Relaxed structures from a DFT study of one Pb atom on free-standing monolayer 1H-WS2 with a vacancy of one W and all its six S neighbours

They can include metastable forms and reference structures, such as a clean host or a free molecule. Learned potentials proposed many of the starting structures, and made any amorphous part.

A slab (PbS48W26), relaxed in r2SCAN+rVV10:
75
Lattice="14.2655 8.2362 0 -14.2655 8.2362 0 0 0 17" pbc="T T F"
S -4.732 4.539 6.947
S -1.547 4.467 6.943
S 1.544 4.467 6.942
S 4.731 4.539 6.947
S -7.939 4.584 6.942
S 7.938 4.583 6.942
S -9.625 7.342 6.943
S -6.363 7.323 6.946
S -3.162 7.302 6.946
S -0.001 7.306 6.942
S 3.16 7.302 6.946
S 6.361 7.323 6.946
S 9.624 7.341 6.943
S -7.97 10.065 6.947
S -4.744 10.085 6.947
S -1.566 10.105 6.947
S 1.564 10.105 6.947
S 4.742 10.085 6.946
S 7.968 10.065 6.947
S -3.096 12.901 6.943
S 3.095 12.901 6.943
S -2.999 1.731 6.951
S 2.997 1.731 6.951
S -0.001 13.01 6.951
Pb -0.001 0 8.501
W -4.688 2.706 8.5
W -1.42 2.674 8.5
W 1.418 2.674 8.5
W 4.686 2.706 8.5
W -3.144 5.446 8.5
W -0.001 5.446 8.5
W 3.142 5.446 8.5
W -9.55 5.514 8.5
W -6.339 5.481 8.5
W 6.337 5.481 8.5
W 9.549 5.514 8.5
W -11.242 8.128 8.5
W 11.24 8.128 8.5
W -7.978 8.235 8.5
W -4.756 8.236 8.5
W -1.578 8.243 8.5
W 1.577 8.243 8.5
W 4.754 8.236 8.5
W 7.977 8.235 8.5
W -6.351 10.985 8.5
W -3.146 11.028 8.5
W 3.144 11.028 8.5
W 6.349 10.985 8.5
W -0.001 11.061 8.5
W -1.607 13.907 8.5
W 1.605 13.907 8.5
S -3 1.731 10.049
S 2.998 1.731 10.049
S -0.001 13.01 10.049
S -4.733 4.539 10.053
S -1.547 4.467 10.058
S 1.545 4.467 10.058
S 4.731 4.539 10.053
S -7.939 4.583 10.057
S 7.937 4.583 10.058
S -9.625 7.341 10.058
S -6.363 7.323 10.054
S -3.162 7.302 10.054
S -0.001 7.306 10.058
S 3.16 7.302 10.053
S 6.361 7.323 10.053
S 9.623 7.341 10.057
S -7.97 10.065 10.053
S -4.744 10.084 10.054
S -1.566 10.105 10.053
S 1.564 10.105 10.053
S 4.742 10.084 10.053
S 7.968 10.065 10.053
S -3.097 12.901 10.058
S 3.095 12.9 10.058
